Relaxed surfaces of Cr2Mo3O12 (R-3)

Miller indices refer to the conventional cell with roughly a = 9.2 Å, c = 22.9 Å. A slab's termination, or an adsorbate's site, needn't be the most stable one. Unless it was free, the lattice is the bulk crystal's, which may come from another functional.

A (01-12) slab with H2O added as an adsorbate (Cr8H2Mo12O49), relaxed in r2SCAN+U with the first 20 atoms held:
71
Lattice="9.1264 0 0 0 9.472 0 0 0 27.8526" pbc="T T F"
O 5.485 2.333 6.022
O 8.684 6.579 6.2
O 6.06 6.776 7.309
Mo 5.888 1.662 7.516
O 5.455 9.392 7.525
Mo 7.761 6.26 7.577
O 7.662 1.811 7.802
O 7.828 4.494 7.957
Cr 4.636 7.764 8.065
O 1.219 1.578 8.206
Cr 9.042 3.032 8.218
O 1.423 4.29 8.212
O 3.662 6.083 8.259
O 2.955 8.744 8.317
O 4.949 2.508 8.786
O 8.429 7.168 8.957
Mo 2.016 0.42 9.277
Mo 2.537 5.173 9.264
O 5.109 7.841 9.892
O 8.848 3.05 10.086
O 1.605 6.315 10.226
O 0.824 9.028 10.236
O 3.089 1.268 10.398
O 3.372 4.071 10.366
Cr 4.562 2.543 10.689
Cr 0.008 7.335 10.735
O 5.755 0.987 10.964
O 6.118 3.721 10.979
O 8.242 5.645 11.237
Mo 7.842 3.934 11.274
Mo 5.849 8.722 11.256
O 7.543 8.286 11.379
O 0.833 7.538 12.502
O 4.148 2.55 12.643
O 4.985 8.295 12.725
O 8.289 3.284 12.834
O 1.585 2.548 13.969
Mo 3.283 2.118 14.118
O 0.872 5.183 14.109
Mo 1.275 6.893 14.063
O 3.371 0.374 14.397
O 2.998 7.107 14.359
Cr 9.117 3.481 14.593
Cr 4.55 8.287 14.659
O 6.036 0.073 14.945
O 5.75 6.755 14.941
O 8.311 1.777 15.081
O 7.508 4.498 15.106
O 0.272 7.781 15.255
O 3.983 2.965 15.512
Mo 7.118 0.926 16.049
Mo 6.573 5.653 16.047
O 0.686 3.639 16.382
O 4.174 8.283 16.558
O 6.198 2.089 17.001
O 5.44 4.77 17.065
O 7.684 6.533 17.112
Cr 0.071 7.786 17.118
O 7.907 9.246 17.138
Cr 4.526 3.056 17.394
O 1.275 6.31 17.383
O 1.457 8.986 17.566
O 3.651 1.398 17.795
Mo 1.326 4.549 17.768
Mo 3.237 9.135 17.827
O 3.016 4.044 18.086
O 0.353 4.24 19.125
O 5.215 3.178 19.341
O 3.656 8.471 19.327
H 6.118 3.52 19.403
H 4.643 3.814 19.794
